Relaxed structures: Fm-3m BaO(100) on P4/mmm K2PdCl4(111)

8 cells of BaO(100) on 2 of K2PdCl4(111), with [01-1] along [01-1]; the film is strained by +3.5% and +0.2% in the plane and −1.0% along its normal. The learned potential PET-MAD placed the film on the substrate, for up to three pairs of terminations. DFT then relaxed up to 6 Å on each side of the interface, with the rest of the substrate held and the rest of the film rigid, and the same atoms of each slab alone.

The interface (56 Ba, 48 Cl, 24 K, 56 O and 12 Pd atoms), relaxed in r2SCAN+rVV10:
196
Lattice="8.0715 0 0 -3.9867 15.6429 0 0 0 50.4" pbc="T T F"
Cl 6.5 1.218 6.673
Cl 4.507 9.039 6.673
K 4.029 0.141 8.136
Pd 7.952 0.09 8.073
Cl 1.327 1.905 8.057
K 6.932 3.882 8.138
Cl 4.553 6.061 8.067
Pd 5.958 7.912 8.073
K 2.035 7.962 8.136
Cl -0.667 9.726 8.057
K 4.939 11.704 8.138
Cl 2.56 13.883 8.067
Cl -0.602 6.741 9.409
Cl -2.596 14.562 9.409
Cl 4.53 2.749 9.806
Cl 2.537 10.571 9.806
K 1.922 1.602 11.21
Pd 5.972 1.633 11.237
Cl -0.672 3.462 11.231
K 4.999 5.561 11.215
Cl 2.558 7.62 11.233
K -0.071 9.424 11.21
Pd 3.979 9.455 11.237
Cl -2.666 11.284 11.231
K 3.005 13.382 11.215
Cl 0.564 15.442 11.233
Cl 7.401 0.521 12.684
Cl 5.407 8.343 12.684
Cl 2.566 4.278 12.887
Cl 0.573 12.1 12.887
Cl 2.566 1.346 14.344
K -0.049 3.174 14.344
Pd 3.987 3.174 14.344
Cl 5.407 5.002 14.344
K 2.99 7.085 14.344
Cl 0.573 9.168 14.344
K -2.042 10.996 14.344
Pd 1.993 10.996 14.344
Cl 3.414 12.824 14.344
K 0.997 14.907 14.344
Cl 5.407 2.07 15.801
Cl 3.414 9.892 15.801
Cl 0.573 5.827 16.004
Cl -1.421 13.649 16.004
K 2.99 0.813 17.461
Cl 0.573 2.895 17.461
Pd 1.993 4.723 17.461
K 6.029 4.723 17.461
Cl 3.414 6.551 17.461
K 0.997 8.634 17.461
Cl -1.421 10.717 17.461
Pd 0 12.545 17.461
K 4.036 12.545 17.461
Cl 1.421 14.373 17.461
Cl 3.414 3.619 18.918
Cl 1.421 11.441 18.918
Cl -1.421 7.376 19.121
Cl -3.414 15.198 19.121
Pd 0.033 6.255 20.547
Cl 1.445 8.109 20.531
Cl 3.445 0.285 20.592
K 1.013 2.326 20.601
Cl 6.666 4.419 20.573
K 4.079 6.282 20.597
K -1.022 10.167 20.584
Cl 4.658 12.258 20.601
Pd -1.969 14.085 20.577
K 2.075 14.113 20.596
Cl 1.494 5.137 21.986
Cl -0.515 12.955 22.009
Cl 4.521 9.01 22.401
Cl 6.618 1.202 22.454
K 1.95 7.842 23.517
K -0.925 4.007 23.598
Pd 6.048 7.829 23.723
K -2.985 11.767 23.686
K 0.098 15.606 23.658
Pd 0.068 0.014 23.778
Cl -0.614 9.717 23.8
Cl 2.678 13.814 23.848
Cl 1.49 1.887 23.876
Cl 4.596 5.989 23.864
Cl -0.388 6.675 24.897
Cl -2.324 14.415 24.911
Ba 2.596 1.494 27.293
Ba 2.522 5.421 27.296
Ba -1.066 9.276 27.26
Ba 3.052 13.325 27.265
Ba 6.662 1.567 27.364
Ba 6.468 5.386 27.439
Ba 2.966 9.422 27.406
O 4.951 11.489 27.399
Ba -0.938 13.165 27.391
O 0.622 15.416 27.422
O 4.598 3.588 27.489
O 0.559 3.709 27.484
O 0.976 11.462 27.513
O 4.999 7.643 27.561
O 1.093 7.664 27.567
O -3.529 15.535 27.661
O 2.708 1.569 30.021
O 6.688 1.62 30.037
Ba 0.647 3.484 30.046
O 2.71 5.469 29.993
O -1.168 9.412 30.021
O 2.901 9.443 30.049
Ba 4.939 11.324 30.027
O -1.16 13.298 30.018
O 2.86 13.311 30.017
Ba 0.837 15.236 30.026
Ba 4.634 3.474 30.071
O -1.308 5.497 30.06
Ba 0.732 7.399 30.058
Ba 4.766 7.423 30.074
Ba 0.909 11.306 30.068
Ba -3.209 15.219 30.087
Ba 2.768 1.57 32.793
Ba 6.804 1.57 32.793
O 0.756 3.525 32.793
O 4.792 3.525 32.793
Ba -1.256 5.481 32.793
Ba 2.78 5.481 32.793
O 0.768 7.436 32.793
O 4.804 7.436 32.793
Ba -1.243 9.392 32.793
Ba 2.792 9.392 32.793
O 0.781 11.347 32.793
O 4.816 11.347 32.793
Ba -1.231 13.302 32.793
Ba 2.805 13.302 32.793
O -3.243 15.258 32.793
O 0.793 15.258 32.793
O 2.768 1.57 35.525
O 6.804 1.57 35.525
Ba 0.756 3.525 35.525
Ba 4.792 3.525 35.525
O -1.256 5.481 35.525
O 2.78 5.481 35.525
Ba 0.768 7.436 35.525
Ba 4.804 7.436 35.525
O -1.243 9.392 35.525
O 2.792 9.392 35.525
Ba 0.781 11.347 35.525
Ba 4.816 11.347 35.525
O -1.231 13.302 35.525
O 2.805 13.302 35.525
Ba -3.243 15.258 35.525
Ba 0.793 15.258 35.525
Ba 2.768 1.57 38.256
Ba 6.804 1.57 38.256
O 0.756 3.525 38.256
O 4.792 3.525 38.256
Ba -1.256 5.481 38.256
Ba 2.78 5.481 38.256
O 0.768 7.436 38.256
O 4.804 7.436 38.256
Ba -1.243 9.392 38.256
Ba 2.792 9.392 38.256
O 0.781 11.347 38.256
O 4.816 11.347 38.256
Ba -1.231 13.302 38.256
Ba 2.805 13.302 38.256
O -3.243 15.258 38.256
O 0.793 15.258 38.256
Ba 0.76 3.531 41.004
Ba 4.795 3.531 41.004
Ba 0.772 7.442 41.004
Ba 4.808 7.442 41.004
Ba 0.784 11.352 41.004
Ba 4.82 11.352 41.004
Ba -3.239 15.263 41.004
Ba 0.797 15.263 41.004
O 2.756 1.574 41.062
O 6.791 1.574 41.062
O -1.268 5.485 41.062
O 2.768 5.485 41.062
O -1.256 9.396 41.062
O 2.78 9.396 41.062
O -1.243 13.306 41.062
O 2.792 13.306 41.062
O 0.748 3.516 43.568
O 4.784 3.516 43.568
O 0.761 7.426 43.568
O 4.796 7.426 43.568
O 0.773 11.337 43.568
O 4.809 11.337 43.568
O -3.251 15.248 43.568
O 0.785 15.248 43.568
Ba 2.766 1.57 43.69
Ba 6.802 1.57 43.69
Ba -1.258 5.48 43.69
Ba 2.778 5.48 43.69
Ba -1.245 9.391 43.69
Ba 2.79 9.391 43.69
Ba -1.233 13.302 43.69
Ba 2.803 13.302 43.69

The strained slab of Fm-3m BaO(100) alone (56 Ba and 56 O atoms), relaxed in r2SCAN+rVV10:
112
Lattice="8.0715 0 0 -3.9867 15.6429 0 0 0 30.24" pbc="T T F"
Ba 2.76 1.545 6.967
Ba 6.793 1.544 6.966
Ba -1.27 5.455 6.966
Ba 2.767 5.457 6.967
Ba -1.259 9.367 6.965
Ba 2.777 9.363 6.967
Ba -1.244 13.277 6.966
Ba 2.794 13.277 6.966
O 0.755 3.555 7.089
O 4.792 3.553 7.088
O 0.773 7.466 7.088
O 4.808 7.463 7.088
O 0.786 11.375 7.088
O 4.826 11.375 7.088
O -3.239 15.281 7.088
O 0.799 15.291 7.088
O 2.772 1.565 9.576
O 6.808 1.564 9.577
Ba 0.758 3.51 9.649
Ba 4.793 3.512 9.649
O -1.254 5.476 9.578
O 2.783 5.474 9.577
Ba 0.766 7.422 9.65
O -1.24 9.386 9.578
O 2.796 9.386 9.576
Ba 0.781 11.333 9.649
Ba 4.817 11.331 9.649
O -1.226 13.296 9.577
O 2.809 13.298 9.576
Ba -3.241 15.241 9.649
Ba 4.805 7.421 9.652
Ba 0.796 15.245 9.65
Ba 2.782 1.569 12.395
Ba 6.817 1.569 12.395
O 0.77 3.524 12.395
O 4.806 3.524 12.395
Ba -1.242 5.479 12.395
Ba 2.794 5.479 12.395
O 0.782 7.435 12.395
O 4.818 7.435 12.395
Ba -1.23 9.39 12.395
Ba 2.806 9.39 12.395
O 0.794 11.345 12.395
O 4.83 11.345 12.395
Ba -1.217 13.301 12.395
Ba 2.818 13.301 12.395
O -3.229 15.256 12.395
O 0.807 15.256 12.395
O 2.782 1.569 15.126
O 6.817 1.569 15.126
Ba 0.77 3.524 15.126
Ba 4.806 3.524 15.126
O -1.242 5.479 15.126
O 2.794 5.479 15.126
Ba 0.782 7.435 15.126
Ba 4.818 7.435 15.126
O -1.23 9.39 15.126
O 2.806 9.39 15.126
Ba 0.794 11.345 15.126
Ba 4.83 11.345 15.126
O -1.217 13.301 15.126
O 2.818 13.301 15.126
Ba -3.229 15.256 15.126
Ba 0.807 15.256 15.126
Ba 2.782 1.569 17.857
Ba 6.817 1.569 17.857
O 0.77 3.524 17.857
O 4.806 3.524 17.857
Ba -1.242 5.479 17.857
Ba 2.794 5.479 17.857
O 0.782 7.435 17.857
O 4.818 7.435 17.857
Ba -1.23 9.39 17.857
Ba 2.806 9.39 17.857
O 0.794 11.345 17.857
O 4.83 11.345 17.857
Ba -1.217 13.301 17.857
Ba 2.818 13.301 17.857
O -3.229 15.256 17.857
O 0.807 15.256 17.857
Ba 0.774 3.529 20.606
Ba 4.809 3.529 20.606
Ba 0.786 7.44 20.606
Ba 4.822 7.44 20.606
Ba 0.798 11.351 20.606
Ba 4.834 11.351 20.606
Ba -3.225 15.262 20.606
Ba 0.811 15.262 20.606
O 2.769 1.573 20.663
O 6.805 1.573 20.663
O -1.254 5.483 20.663
O 2.782 5.483 20.663
O -1.242 9.394 20.663
O 2.794 9.394 20.663
O -1.23 13.305 20.663
O 2.806 13.305 20.663
O 0.762 3.514 23.169
O 4.798 3.514 23.169
O 0.775 7.425 23.169
O 4.81 7.425 23.169
O 0.787 11.336 23.169
O 4.823 11.336 23.169
O -3.237 15.246 23.169
O 0.799 15.246 23.169
Ba 2.78 1.568 23.292
Ba 6.815 1.568 23.292
Ba -1.244 5.479 23.292
Ba 2.792 5.479 23.292
Ba -1.232 9.39 23.292
Ba 2.804 9.39 23.292
Ba -1.219 13.3 23.292
Ba 2.817 13.3 23.292
